Relaxed structures from a DFT study of these cases, among others:
- the reaction GaI2* + F* + HI(g) → GaI3* + HF(g) at a top Ga atom (originally bonded to 5 F) on GaF3(01-12) at its fivefold site
- the reaction GaI3* → Ga vacancy + GaI3(g) at a top Ga atom (originally bonded to 5 F) on GaF3(01-12) at its fivefold site
- the reaction Ga* + 3 F* → Ga vacancy + GaF3(g) at a top Ga atom (originally bonded to 5 F) on GaF3(01-12) at its fivefold site
- the reaction Ga* + 3 F* + 3 HI(g) → Ga vacancy + GaI3(g) + 3 HF(g) at a top Ga atom (originally bonded to 5 F) on GaF3(01-12) at its fivefold site
- the vacancy left by removing a top Ga atom (originally bonded to 5 F) and 3 F on GaF3(01-12) at its fivefold site
- the etch reaction GaF3(s) + 3 HI(g) → GaI3(g) + 3 HF(g) of bulk GaF3 (R-3c)
- gaseous GaI3
- the reaction GaI2* + F* + SiI4(g) → GaI3* + SiFI3(g) at a top Ga atom (originally bonded to 5 F) on GaF3(01-12) at its fivefold site

They can include metastable forms and reference structures, such as a clean host or a free molecule. Learned potentials proposed many of the starting structures, and made any amorphous part.

A slab (F141Ga48I3), relaxed in r2SCAN+rVV10 with the first 56 atoms held:
192
Lattice="14.2072 0 0 0.9766 14.1736 0 0 0 30" pbc="T T F"
F 6.819 0.623 6
F 13.922 0.623 6
F 3.511 4.167 6.001
F 10.614 4.166 6
F 7.306 7.71 6
F 14.411 7.71 6
F 3.999 11.253 6
F 11.103 11.253 6
F 2.131 0.551 7.268
F 9.235 0.551 7.268
F 4.355 1.89 7.332
F 11.459 1.89 7.331
F 5.927 4.095 7.269
F 13.031 4.095 7.268
F 1.047 5.433 7.332
F 8.151 5.433 7.331
F 2.62 7.638 7.269
F 9.723 7.638 7.268
F 4.843 8.977 7.332
F 11.947 8.977 7.331
F 6.415 11.182 7.269
F 13.519 11.181 7.269
F 1.536 12.52 7.332
F 8.639 12.52 7.331
Ga 0.254 0.226 7.605
Ga 7.357 0.226 7.605
Ga 4.05 3.77 7.606
Ga 11.153 3.77 7.605
Ga 0.742 7.313 7.606
Ga 7.846 7.313 7.605
Ga 4.538 10.857 7.606
Ga 11.642 10.857 7.605
Ga 3.792 0.278 8.02
Ga 10.896 0.278 8.02
Ga 0.484 3.821 8.02
Ga 7.588 3.821 8.02
Ga 4.28 7.365 8.02
Ga 11.384 7.365 8.02
Ga 0.973 10.908 8.02
Ga 8.076 10.908 8.02
F 7.137 2.047 8.249
F 14.241 2.047 8.249
F 2.252 3.317 8.225
F 9.355 3.317 8.225
F 3.829 5.591 8.25
F 10.933 5.591 8.249
F 6.048 6.86 8.226
F 13.151 6.86 8.225
F 7.626 9.134 8.249
F 14.729 9.134 8.25
F 2.74 10.403 8.226
F 9.844 10.403 8.225
F 4.318 12.678 8.249
F 11.421 12.678 8.249
F 6.536 13.947 8.225
F 13.639 13.947 8.225
F 11.694 3.425 9.449
F 4.576 3.445 9.465
F 1.23 7.018 9.525
F 8.32 7.016 9.5
F 5.07 10.531 9.463
F 12.142 10.554 9.484
F 1.736 14.116 9.488
F 8.855 14.071 9.458
F 3.43 0.894 9.706
F 10.507 0.89 9.699
F 7.204 4.423 9.706
F 14.306 4.4 9.712
F 3.929 7.993 9.7
F 10.99 7.959 9.701
F 7.722 11.5 9.717
F 14.8 11.507 9.694
F 5.762 0.896 10.844
F 9.569 4.424 10.823
F 13.339 7.954 10.818
F 1.556 9.332 10.81
F 12.871 0.916 10.897
F 1.002 2.24 10.95
F 8.117 2.242 10.853
F 2.467 4.399 10.886
F 4.837 5.785 10.886
F 11.942 5.766 10.851
F 2.963 11.537 10.879
F 10.073 11.529 10.924
F 5.313 12.875 10.875
F 12.374 12.866 10.894
F 6.258 7.972 10.953
F 8.606 9.315 10.954
Ga 7.562 0.469 11.201
Ga 4.278 4.01 11.21
Ga 11.376 4.007 11.18
Ga 4.761 11.097 11.204
Ga 0.453 0.449 11.281
Ga 8.072 7.54 11.298
Ga 0.937 7.59 11.349
Ga 11.878 11.083 11.274
Ga 11.112 0.477 11.444
Ga 1.212 11.052 11.444
Ga 4.029 0.475 11.473
Ga 0.705 4.017 11.473
Ga 7.835 4.011 11.459
Ga 11.641 7.549 11.46
Ga 4.494 7.567 11.455
Ga 8.319 11.111 11.483
F 15.045 12.893 11.743
F 2.233 0.052 11.795
F 9.299 0.065 11.82
F 10.814 2.312 11.806
F 6.023 3.584 11.827
F 2.752 7.096 11.829
F 9.835 7.051 11.766
F 11.334 9.368 11.822
F 13.625 10.644 11.819
F 6.507 10.684 11.825
F 7.997 12.946 11.829
F 3.751 2.303 11.86
F 13.109 3.593 11.867
F 0.435 5.791 11.881
F 7.519 5.815 11.855
F 4.235 9.394 11.861
F 11.009 4.661 12.945
F 7.163 1.139 12.96
F 3.923 4.656 12.992
F 0.63 8.145 13.004
F 4.417 11.719 12.988
F 0.184 1.043 13.097
F 7.697 8.076 13.112
F 11.619 11.622 13.111
F 4.548 0.126 13.248
F 11.635 0.12 13.175
F 8.416 3.673 13.212
F 12.189 7.21 13.243
F 1.725 10.629 13.206
F 8.873 10.826 13.229
F 1.243 3.688 13.3
F 4.959 7.26 13.297
F 2.148 12.982 13.806
F 10.107 8.401 13.896
F 11.976 2.422 14.3
F 9.553 1.155 14.357
F 4.934 2.412 14.448
F 6.345 4.594 14.372
F 8.735 6.017 14.437
F 6.799 11.743 14.356
F 13.941 11.767 14.529
F 9.156 13.148 14.456
Ga 7.772 0.766 14.636
F 2.475 0.899 14.579
Ga 4.563 4.2 14.637
Ga 11.575 4.182 14.599
F 5.441 9.543 14.611
F 13.407 4.437 14.721
F 12.404 9.508 14.724
Ga 5.04 11.351 14.654
Ga 0.704 0.354 14.793
Ga 8.52 7.848 14.808
Ga 12.12 11.37 14.892
Ga 1.608 11.534 14.872
Ga 11.33 0.738 14.983
Ga 8.136 4.268 15.045
Ga 11.538 7.803 14.967
Ga 4.31 0.666 15.112
Ga 0.998 3.824 15.141
Ga 5.015 7.686 15.097
Ga 8.571 11.389 15.056
F 13.122 0.19 15.253
F 2.903 3.699 15.29
F 11.356 5.877 15.281
F 3.362 10.956 15.322
F 11.716 13.141 15.312
F 6.165 0.263 15.381
F 7.616 2.425 15.425
F 9.963 3.748 15.366
F 8.086 9.558 15.377
F 10.37 10.897 15.388
F 4.453 5.849 15.463
F 6.769 7.377 15.538
F 4.881 12.986 15.499
F 0.541 2.106 15.604
F 1.095 10.104 15.952
F 9.939 7.777 16.127
F 1.767 13.025 16.095
F 3.801 8.253 16.189
F 0.986 4.863 16.528
F 11.062 1.358 16.599
F 4.015 1.294 16.714
F 7.753 4.827 16.653
F 8.159 11.94 16.664
I 13.387 7.351 16.848
Ga 14.446 9.588 17.56
I 12.667 11.391 17.683
I 1.899 9.379 19.343

A slab (F141Ga48I3), relaxed in r2SCAN+rVV10 with the first 56 atoms held:
192
Lattice="14.2072 0 0 0.9766 14.1736 0 0 0 30" pbc="T T F"
F 6.819 0.623 6
F 13.922 0.623 6
F 3.511 4.167 6.001
F 10.614 4.166 6
F 7.306 7.71 6
F 14.411 7.71 6
F 3.999 11.253 6
F 11.103 11.253 6
F 2.131 0.551 7.268
F 9.235 0.551 7.268
F 4.355 1.89 7.332
F 11.459 1.89 7.331
F 5.927 4.095 7.269
F 13.031 4.095 7.268
F 1.047 5.433 7.332
F 8.151 5.433 7.331
F 2.62 7.638 7.269
F 9.723 7.638 7.268
F 4.843 8.977 7.332
F 11.947 8.977 7.331
F 6.415 11.182 7.269
F 13.519 11.181 7.269
F 1.536 12.52 7.332
F 8.639 12.52 7.331
Ga 0.254 0.226 7.605
Ga 7.357 0.226 7.605
Ga 4.05 3.77 7.606
Ga 11.153 3.77 7.605
Ga 0.742 7.313 7.606
Ga 7.846 7.313 7.605
Ga 4.538 10.857 7.606
Ga 11.642 10.857 7.605
Ga 3.792 0.278 8.02
Ga 10.896 0.278 8.02
Ga 0.484 3.821 8.02
Ga 7.588 3.821 8.02
Ga 4.28 7.365 8.02
Ga 11.384 7.365 8.02
Ga 0.973 10.908 8.02
Ga 8.076 10.908 8.02
F 7.137 2.047 8.249
F 14.241 2.047 8.249
F 2.252 3.317 8.225
F 9.355 3.317 8.225
F 3.829 5.591 8.25
F 10.933 5.591 8.249
F 6.048 6.86 8.226
F 13.151 6.86 8.225
F 7.626 9.134 8.249
F 14.729 9.134 8.25
F 2.74 10.403 8.226
F 9.844 10.403 8.225
F 4.318 12.678 8.249
F 11.421 12.678 8.249
F 6.536 13.947 8.225
F 13.639 13.947 8.225
F 1.319 6.943 9.433
F 4.558 3.467 9.474
F 11.7 3.453 9.452
F 8.324 7.03 9.498
F 5.037 10.519 9.471
F 12.138 10.575 9.502
F 1.729 14.092 9.469
F 8.848 14.072 9.455
F 3.425 0.901 9.697
F 10.504 0.893 9.692
F 7.196 4.428 9.699
F 14.312 4.485 9.692
F 3.878 7.942 9.729
F 11.108 7.957 9.726
F 14.835 11.389 9.744
F 7.709 11.493 9.715
F 5.751 0.899 10.83
F 1.003 2.249 10.811
F 8.101 2.248 10.837
F 9.562 4.441 10.82
F 12.864 0.936 10.87
F 2.457 4.457 10.852
F 4.771 5.802 10.936
F 11.97 5.787 10.857
F 6.243 7.973 10.945
F 8.598 9.317 10.944
F 2.922 11.467 10.922
F 10.058 11.536 10.914
F 5.282 12.868 10.852
F 12.376 12.877 10.877
F 13.458 7.964 11.012
F 1.487 9.244 11.104
Ga 7.554 0.474 11.201
Ga 4.259 4.001 11.237
Ga 11.363 4.025 11.194
Ga 1.012 7.46 11.15
Ga 4.753 11.1 11.218
Ga 0.447 0.478 11.25
Ga 8.067 7.547 11.31
Ga 11.853 11.113 11.314
Ga 11.109 0.482 11.446
Ga 0.71 3.999 11.411
Ga 4.023 0.472 11.466
Ga 7.825 4.013 11.458
Ga 11.631 7.541 11.533
Ga 4.502 7.577 11.497
Ga 8.311 11.113 11.49
Ga 1.185 11.099 11.566
F 9.829 7.039 11.747
F 15.013 12.93 11.721
F 2.218 0.045 11.756
F 9.294 0.068 11.807
F 3.705 2.303 11.839
F 10.806 2.32 11.775
F 6.001 3.588 11.812
F 13.133 3.628 11.831
F 7.49 5.82 11.829
F 11.334 9.37 11.812
F 6.492 10.674 11.816
F 7.976 12.948 11.815
F 0.481 5.847 11.911
F 2.678 7.166 11.936
F 4.214 9.386 11.867
F 13.606 10.653 11.864
F 11.042 4.653 12.95
F 0.203 1.142 13.024
F 7.165 1.134 12.953
F 3.861 4.625 13.023
F 4.389 11.72 12.985
F 1.266 3.59 13.144
F 7.712 8.076 13.109
F 11.613 11.702 13.118
F 4.571 0.123 13.213
F 11.639 0.123 13.167
F 8.386 3.662 13.194
F 12.271 7.203 13.234
F 8.878 10.829 13.219
F 4.917 7.257 13.319
F 1.642 10.675 13.335
F 2.083 13.077 13.799
F 10.149 8.296 13.937
F 11.928 2.45 14.2
F 6.288 4.585 14.336
F 6.774 11.735 14.326
F 2.531 1.03 14.423
F 9.553 1.115 14.374
F 4.897 2.437 14.439
F 8.641 5.988 14.405
F 12.352 9.571 14.479
F 9.144 13.139 14.457
Ga 7.768 0.753 14.638
F 5.386 9.555 14.61
F 13.962 11.854 14.574
Ga 4.513 4.218 14.691
Ga 11.526 4.172 14.661
Ga 5.018 11.365 14.663
Ga 0.77 0.558 14.752
Ga 8.523 7.822 14.839
Ga 1.047 4.063 14.931
F 1.398 5.763 14.933
Ga 12.135 11.356 14.934
Ga 11.355 0.751 14.985
Ga 8.076 4.267 15.043
F 13.361 4.39 14.973
Ga 1.598 11.757 15.022
Ga 4.304 0.692 15.09
Ga 4.984 7.698 15.14
Ga 11.581 7.808 15.073
Ga 8.561 11.38 15.066
F 13.192 0.345 15.191
F 11.221 5.867 15.219
F 8.062 9.562 15.322
F 3.312 11.009 15.321
F 6.142 0.266 15.361
F 7.577 2.414 15.401
F 2.883 3.715 15.433
F 9.883 3.722 15.355
F 10.359 10.946 15.414
F 11.826 13.154 15.398
F 0.65 2.354 15.522
F 4.46 5.863 15.516
F 6.736 7.396 15.538
F 4.844 13.021 15.452
F 1.984 13.392 16.087
F 9.805 7.739 16.186
F 3.73 8.283 16.167
F 11.113 1.553 16.526
F 7.627 4.803 16.641
F 1.085 10.916 16.587
F 8.053 11.942 16.641
F 3.956 1.293 16.689
F 12.637 10.992 16.748
I 13.339 7.607 16.802
Ga 14.018 11.32 18.005
I 13.833 13.7 18.569
I 14.477 9.698 19.794

A slab (F141Ga48I3), relaxed in r2SCAN+rVV10 with the first 56 atoms held:
192
Lattice="14.2072 0 0 0.9766 14.1736 0 0 0 30" pbc="T T F"
F 6.819 0.623 6
F 13.922 0.623 6
F 3.511 4.167 6.001
F 10.614 4.166 6
F 7.306 7.71 6
F 14.411 7.71 6
F 3.999 11.253 6
F 11.103 11.253 6
F 2.131 0.551 7.268
F 9.235 0.551 7.268
F 4.355 1.89 7.332
F 11.459 1.89 7.331
F 5.927 4.095 7.269
F 13.031 4.095 7.268
F 1.047 5.433 7.332
F 8.151 5.433 7.331
F 2.62 7.638 7.269
F 9.723 7.638 7.268
F 4.843 8.977 7.332
F 11.947 8.977 7.331
F 6.415 11.182 7.269
F 13.519 11.181 7.269
F 1.536 12.52 7.332
F 8.639 12.52 7.331
Ga 0.254 0.226 7.605
Ga 7.357 0.226 7.605
Ga 4.05 3.77 7.606
Ga 11.153 3.77 7.605
Ga 0.742 7.313 7.606
Ga 7.846 7.313 7.605
Ga 4.538 10.857 7.606
Ga 11.642 10.857 7.605
Ga 3.792 0.278 8.02
Ga 10.896 0.278 8.02
Ga 0.484 3.821 8.02
Ga 7.588 3.821 8.02
Ga 4.28 7.365 8.02
Ga 11.384 7.365 8.02
Ga 0.973 10.908 8.02
Ga 8.076 10.908 8.02
F 7.137 2.047 8.249
F 14.241 2.047 8.249
F 2.252 3.317 8.225
F 9.355 3.317 8.225
F 3.829 5.591 8.25
F 10.933 5.591 8.249
F 6.048 6.86 8.226
F 13.151 6.86 8.225
F 7.626 9.134 8.249
F 14.729 9.134 8.25
F 2.74 10.403 8.226
F 9.844 10.403 8.225
F 4.318 12.678 8.249
F 11.421 12.678 8.249
F 6.536 13.947 8.225
F 13.639 13.947 8.225
F 12.166 10.527 9.446
F 4.595 3.442 9.454
F 11.666 3.457 9.49
F 1.23 7.02 9.529
F 8.322 7.021 9.503
F 5.058 10.535 9.47
F 1.733 14.106 9.486
F 8.856 14.071 9.456
F 3.427 0.895 9.705
F 10.516 0.899 9.699
F 7.229 4.433 9.708
F 14.295 4.422 9.695
F 3.931 7.994 9.701
F 10.987 7.955 9.701
F 7.693 11.498 9.712
F 14.805 11.479 9.71
F 5.765 0.899 10.841
F 8.123 2.246 10.849
F 2.484 4.401 10.83
F 13.34 7.958 10.819
F 10.043 11.522 10.834
F 12.375 12.878 10.834
F 12.874 0.91 10.917
F 1.024 2.218 10.903
F 9.596 4.434 10.909
F 4.848 5.79 10.881
F 11.942 5.762 10.918
F 1.53 9.329 10.851
F 2.947 11.527 10.91
F 5.308 12.878 10.875
F 6.259 7.981 10.957
F 8.6 9.322 10.959
Ga 7.565 0.476 11.197
Ga 4.286 4.015 11.193
Ga 4.75 11.102 11.214
Ga 11.852 11.097 11.184
Ga 0.46 0.442 11.282
Ga 11.399 3.998 11.274
Ga 8.071 7.545 11.301
Ga 11.115 0.471 11.449
Ga 0.726 4 11.418
Ga 0.935 7.574 11.357
Ga 4.028 0.479 11.47
Ga 7.842 4.017 11.461
Ga 4.496 7.572 11.457
Ga 11.638 7.561 11.456
Ga 1.193 11.049 11.495
Ga 8.308 11.118 11.476
F 15.035 12.898 11.741
F 2.236 0.046 11.807
F 9.301 0.055 11.81
F 3.753 2.312 11.849
F 10.82 2.288 11.846
F 13.158 3.539 11.842
F 6.025 3.587 11.815
F 2.758 7.09 11.827
F 9.834 7.068 11.778
F 11.323 9.396 11.793
F 6.501 10.694 11.836
F 13.573 10.684 11.833
F 8 12.951 11.827
F 0.458 5.762 11.877
F 7.516 5.823 11.857
F 4.235 9.394 11.871
F 7.174 1.139 12.96
F 3.911 4.673 12.975
F 0.628 8.088 13.025
F 4.422 11.735 12.994
F 11.456 11.745 12.959
F 0.193 1.046 13.105
F 11.148 4.571 13.087
F 7.7 8.091 13.116
F 11.611 0.073 13.198
F 4.565 0.151 13.243
F 1.362 3.623 13.197
F 8.403 3.667 13.206
F 12.208 7.266 13.227
F 8.869 10.851 13.23
F 4.962 7.257 13.304
F 1.662 10.627 13.256
F 2.093 12.946 13.839
F 10.114 8.44 13.887
F 6.346 4.631 14.317
F 9.562 1.113 14.373
F 11.999 2.392 14.38
F 8.752 6.038 14.435
F 6.791 11.742 14.415
F 13.855 11.859 14.412
F 2.477 0.948 14.52
F 4.898 2.457 14.46
F 13.545 4.496 14.534
F 9.166 13.155 14.47
Ga 7.768 0.774 14.644
Ga 4.572 4.244 14.615
F 5.446 9.551 14.603
F 12.387 9.603 14.626
Ga 12.08 11.429 14.632
Ga 5.014 11.361 14.67
Ga 0.724 0.355 14.8
Ga 11.658 4.154 14.837
Ga 8.536 7.863 14.804
Ga 11.555 7.829 14.938
Ga 11.332 0.697 15.008
Ga 1.013 3.811 14.993
Ga 8.121 4.291 15.02
Ga 1.554 11.54 14.978
Ga 4.293 0.681 15.101
Ga 5.033 7.714 15.098
Ga 8.587 11.4 15.072
F 13.132 0.242 15.292
F 2.861 3.817 15.29
F 9.904 3.762 15.334
F 11.445 5.951 15.27
F 3.355 10.954 15.337
F 6.15 0.283 15.377
F 7.599 2.436 15.41
F 8.123 9.574 15.391
F 10.434 10.952 15.385
F 4.476 5.859 15.481
F 6.787 7.4 15.538
F 4.857 13.017 15.486
F 11.828 13.059 15.451
F 0.575 2.16 15.603
F 9.967 7.792 16.114
F 1.857 13.187 16.129
F 3.82 8.243 16.205
F 0.878 10.486 16.193
F 0.979 4.934 16.456
F 10.935 1.272 16.627
F 7.692 4.839 16.624
F 3.975 1.336 16.689
I 13.543 7.904 16.728
F 8.213 11.953 16.686
I 12.197 3.742 17.561
Ga 13.914 5.584 17.786
I 0.997 5.769 19.865

A slab (F141Ga48I3), relaxed in r2SCAN+rVV10 with the first 56 atoms held:
192
Lattice="14.2072 0 0 0.9766 14.1736 0 0 0 30" pbc="T T F"
F 6.819 0.623 6
F 13.922 0.623 6
F 3.511 4.167 6.001
F 10.614 4.166 6
F 7.306 7.71 6
F 14.411 7.71 6
F 3.999 11.253 6
F 11.103 11.253 6
F 2.131 0.551 7.268
F 9.235 0.551 7.268
F 4.355 1.89 7.332
F 11.459 1.89 7.331
F 5.927 4.095 7.269
F 13.031 4.095 7.268
F 1.047 5.433 7.332
F 8.151 5.433 7.331
F 2.62 7.638 7.269
F 9.723 7.638 7.268
F 4.843 8.977 7.332
F 11.947 8.977 7.331
F 6.415 11.182 7.269
F 13.519 11.181 7.269
F 1.536 12.52 7.332
F 8.639 12.52 7.331
Ga 0.254 0.226 7.605
Ga 7.357 0.226 7.605
Ga 4.05 3.77 7.606
Ga 11.153 3.77 7.605
Ga 0.742 7.313 7.606
Ga 7.846 7.313 7.605
Ga 4.538 10.857 7.606
Ga 11.642 10.857 7.605
Ga 3.792 0.278 8.02
Ga 10.896 0.278 8.02
Ga 0.484 3.821 8.02
Ga 7.588 3.821 8.02
Ga 4.28 7.365 8.02
Ga 11.384 7.365 8.02
Ga 0.973 10.908 8.02
Ga 8.076 10.908 8.02
F 7.137 2.047 8.249
F 14.241 2.047 8.249
F 2.252 3.317 8.225
F 9.355 3.317 8.225
F 3.829 5.591 8.25
F 10.933 5.591 8.249
F 6.048 6.86 8.226
F 13.151 6.86 8.225
F 7.626 9.134 8.249
F 14.729 9.134 8.25
F 2.74 10.403 8.226
F 9.844 10.403 8.225
F 4.318 12.678 8.249
F 11.421 12.678 8.249
F 6.536 13.947 8.225
F 13.639 13.947 8.225
F 12.173 10.528 9.447
F 4.587 3.444 9.461
F 11.66 3.452 9.491
F 1.228 7.034 9.522
F 8.315 7.024 9.506
F 5.068 10.532 9.464
F 1.761 14.064 9.464
F 8.859 14.067 9.459
F 3.414 0.877 9.712
F 10.523 0.876 9.71
F 7.236 4.428 9.709
F 14.318 4.413 9.704
F 3.938 7.992 9.703
F 10.986 7.957 9.703
F 7.693 11.496 9.714
F 14.78 11.562 9.684
F 5.77 0.886 10.849
F 2.49 4.41 10.844
F 13.329 7.962 10.803
F 1.532 9.36 10.784
F 2.956 11.537 10.84
F 10.044 11.515 10.836
F 12.883 0.848 10.875
F 1.027 2.212 10.866
F 8.134 2.233 10.851
F 9.6 4.416 10.921
F 4.839 5.789 10.9
F 11.934 5.758 10.915
F 5.301 12.876 10.88
F 12.395 12.865 10.862
F 6.248 7.98 10.969
F 8.592 9.321 10.961
Ga 0.483 0.447 11.213
Ga 7.577 0.47 11.203
Ga 4.285 4.01 11.212
Ga 4.747 11.098 11.205
Ga 11.849 11.087 11.186
Ga 11.407 3.991 11.281
Ga 8.062 7.539 11.307
Ga 0.924 7.589 11.357
Ga 1.195 11.067 11.403
Ga 4.031 0.476 11.473
Ga 11.128 0.458 11.47
Ga 0.74 4.015 11.452
Ga 7.841 4.008 11.465
Ga 4.484 7.567 11.47
Ga 11.637 7.551 11.461
Ga 8.303 11.112 11.478
F 2.227 0.049 11.846
F 9.318 0.04 11.827
F 3.75 2.296 11.848
F 13.161 3.525 11.82
F 6.029 3.568 11.805
F 2.734 7.12 11.819
F 9.829 7.07 11.776
F 11.336 9.396 11.807
F 6.489 10.702 11.842
F 13.598 10.707 11.811
F 8.008 12.946 11.827
F 10.847 2.264 11.857
F 0.428 5.798 11.857
F 7.512 5.816 11.856
F 4.219 9.402 11.865
F 0.958 12.901 11.858
F 0.087 1.043 13.015
F 7.19 1.121 12.969
F 3.932 4.626 12.997
F 0.606 8.286 12.958
F 4.361 11.741 12.985
F 11.454 11.747 12.962
F 11.164 4.54 13.092
F 7.69 8.092 13.115
F 4.558 0.122 13.243
F 11.673 0.076 13.236
F 1.293 3.543 13.178
F 8.384 3.648 13.208
F 12.203 7.265 13.233
F 1.78 10.762 13.185
F 8.858 10.851 13.234
F 4.933 7.255 13.313
F 10.097 8.424 13.899
F 13.855 11.744 14.33
F 9.587 1.056 14.396
F 12.039 2.379 14.419
F 6.33 4.573 14.364
F 8.703 6.03 14.429
F 6.746 11.73 14.398
F 2.466 1.001 14.452
F 4.919 2.415 14.477
F 1.755 5.902 14.456
F 9.162 13.137 14.481
F 13.488 4.63 14.619
F 5.388 9.542 14.591
Ga 12.038 11.399 14.638
Ga 0.661 0.823 14.718
Ga 7.774 0.757 14.658
Ga 4.54 4.22 14.666
F 12.354 9.591 14.661
Ga 4.966 11.337 14.655
Ga 8.507 7.854 14.815
F 1.973 13.122 14.803
Ga 11.678 4.161 14.865
Ga 1.156 4.326 14.939
Ga 1.451 11.334 14.899
Ga 11.368 0.702 15.041
Ga 8.123 4.272 15.028
Ga 11.523 7.793 14.957
Ga 4.295 0.671 15.086
Ga 4.985 7.677 15.119
Ga 8.537 11.395 15.073
F 9.905 3.706 15.279
F 11.292 5.946 15.256
F 3.272 10.912 15.31
F 6.144 0.254 15.376
F 7.618 2.403 15.436
F 2.937 3.715 15.409
F 8.089 9.577 15.378
F 10.399 10.983 15.407
F 13.247 0.354 15.465
F 0.596 2.499 15.466
F 4.52 5.852 15.531
F 6.759 7.414 15.541
F 4.796 12.991 15.454
F 11.963 13.028 15.473
F 9.918 7.812 16.135
F 3.821 8.272 16.247
F 0.822 10.672 16.37
F 7.748 4.814 16.646
F 3.896 1.21 16.695
F 10.93 1.204 16.666
I 13.545 7.812 16.679
F 8.15 11.951 16.683
F 0.941 4.742 16.787
I 12.024 3.79 17.615
Ga 13.845 5.521 17.89
I 0.63 5.898 20.105

A slab (F141Ga48I3), relaxed in r2SCAN+rVV10 with the first 56 atoms held:
192
Lattice="14.2072 0 0 0.9766 14.1736 0 0 0 30" pbc="T T F"
F 6.819 0.623 6
F 13.922 0.623 6
F 3.511 4.167 6.001
F 10.614 4.166 6
F 7.306 7.71 6
F 14.411 7.71 6
F 3.999 11.253 6
F 11.103 11.253 6
F 2.131 0.551 7.268
F 9.235 0.551 7.268
F 4.355 1.89 7.332
F 11.459 1.89 7.331
F 5.927 4.095 7.269
F 13.031 4.095 7.268
F 1.047 5.433 7.332
F 8.151 5.433 7.331
F 2.62 7.638 7.269
F 9.723 7.638 7.268
F 4.843 8.977 7.332
F 11.947 8.977 7.331
F 6.415 11.182 7.269
F 13.519 11.181 7.269
F 1.536 12.52 7.332
F 8.639 12.52 7.331
Ga 0.254 0.226 7.605
Ga 7.357 0.226 7.605
Ga 4.05 3.77 7.606
Ga 11.153 3.77 7.605
Ga 0.742 7.313 7.606
Ga 7.846 7.313 7.605
Ga 4.538 10.857 7.606
Ga 11.642 10.857 7.605
Ga 3.792 0.278 8.02
Ga 10.896 0.278 8.02
Ga 0.484 3.821 8.02
Ga 7.588 3.821 8.02
Ga 4.28 7.365 8.02
Ga 11.384 7.365 8.02
Ga 0.973 10.908 8.02
Ga 8.076 10.908 8.02
F 7.137 2.047 8.249
F 14.241 2.047 8.249
F 2.252 3.317 8.225
F 9.355 3.317 8.225
F 3.829 5.591 8.25
F 10.933 5.591 8.249
F 6.048 6.86 8.226
F 13.151 6.86 8.225
F 7.626 9.134 8.249
F 14.729 9.134 8.25
F 2.74 10.403 8.226
F 9.844 10.403 8.225
F 4.318 12.678 8.249
F 11.421 12.678 8.249
F 6.536 13.947 8.225
F 13.639 13.947 8.225
F 11.691 3.417 9.45
F 4.577 3.444 9.465
F 1.232 7.026 9.523
F 8.315 7.016 9.502
F 5.074 10.532 9.459
F 12.14 10.567 9.498
F 1.763 14.078 9.462
F 8.856 14.072 9.462
F 3.411 0.885 9.709
F 10.517 0.865 9.712
F 7.206 4.414 9.709
F 14.278 4.445 9.684
F 11.003 7.946 9.709
F 3.937 7.989 9.703
F 7.723 11.503 9.716
F 14.799 11.557 9.69
F 5.763 0.896 10.848
F 2.474 4.408 10.836
F 9.572 4.405 10.836
F 13.337 7.944 10.817
F 1.56 9.362 10.787
F 2.968 11.554 10.828
F 12.878 0.875 10.863
F 0.997 2.239 10.858
F 8.119 2.233 10.857
F 4.835 5.782 10.909
F 11.942 5.753 10.858
F 10.073 11.526 10.938
F 5.303 12.884 10.871
F 12.393 12.857 10.931
F 6.255 7.971 10.965
F 8.598 9.313 10.951
Ga 0.469 0.455 11.21
Ga 7.568 0.464 11.208
Ga 4.276 4.011 11.214
Ga 11.379 3.997 11.185
Ga 4.752 11.102 11.199
Ga 8.074 7.535 11.306
Ga 0.939 7.608 11.343
Ga 11.874 11.073 11.303
Ga 0.708 4.034 11.4
Ga 1.219 11.077 11.421
Ga 4.028 0.478 11.47
Ga 11.123 0.46 11.47
Ga 7.83 4.003 11.464
Ga 11.646 7.535 11.487
Ga 4.492 7.572 11.467
Ga 8.313 11.106 11.482
F 2.218 0.073 11.84
F 9.311 0.061 11.842
F 3.736 2.303 11.849
F 10.841 2.292 11.817
F 6.015 3.576 11.827
F 13.129 3.582 11.839
F 7.515 5.806 11.85
F 9.834 7.04 11.763
F 2.746 7.103 11.817
F 11.338 9.357 11.836
F 6.492 10.696 11.822
F 13.645 10.671 11.823
F 0.945 12.924 11.849
F 7.996 12.945 11.827
F 0.452 5.795 11.886
F 4.222 9.403 11.858
F 0.114 1.104 13.011
F 7.171 1.127 12.969
F 3.882 4.622 13.013
F 11.034 4.619 12.957
F 0.642 8.232 12.968
F 4.374 11.746 12.973
F 7.702 8.063 13.113
F 11.614 11.621 13.132
F 4.55 0.131 13.241
F 11.702 0.139 13.213
F 1.27 3.598 13.165
F 8.402 3.648 13.212
F 1.808 10.801 13.18
F 8.833 10.821 13.229
F 4.934 7.242 13.307
F 12.191 7.173 13.256
F 10.114 8.344 13.927
F 12.013 2.415 14.331
F 9.569 1.114 14.4
F 6.32 4.567 14.369
F 8.696 5.983 14.421
F 6.744 11.745 14.363
F 2.465 1.032 14.454
F 4.9 2.415 14.486
F 5.421 9.525 14.548
F 13.907 11.709 14.538
F 9.132 13.134 14.472
Ga 7.77 0.748 14.65
Ga 11.557 4.166 14.635
Ga 4.982 11.326 14.637
F 2.041 13.07 14.636
Ga 0.68 0.712 14.691
Ga 4.535 4.21 14.669
F 12.357 9.48 14.664
Ga 8.514 7.824 14.823
Ga 1.078 4.142 14.916
F 13.387 4.467 14.853
Ga 12.088 11.32 14.935
Ga 11.362 0.726 15.022
Ga 8.117 4.254 15.044
Ga 11.547 7.765 15.025
Ga 1.498 11.258 14.97
Ga 4.292 0.654 15.093
Ga 5.009 7.686 15.107
Ga 8.513 11.371 15.06
F 1.403 5.807 15.231
F 11.256 5.844 15.276
F 3.337 10.855 15.317
F 11.789 13.136 15.331
F 6.137 0.264 15.384
F 13.259 0.313 15.411
F 7.602 2.403 15.427
F 2.89 3.702 15.388
F 9.937 3.689 15.357
F 8.043 9.546 15.36
F 10.31 10.901 15.365
F 4.794 12.986 15.442
F 0.605 2.428 15.526
F 4.461 5.853 15.492
F 6.762 7.357 15.532
F 0.953 9.538 15.524
F 9.86 7.742 16.16
F 3.878 8.275 16.268
F 11.108 1.373 16.626
F 3.878 1.215 16.692
F 7.727 4.792 16.657
F 8.1 11.937 16.664
F 1.276 11.576 16.78
I 13.225 7.388 16.982
Ga 14.643 9.777 17.344
I 12.478 11.157 17.679
I 1.919 9.156 19.199
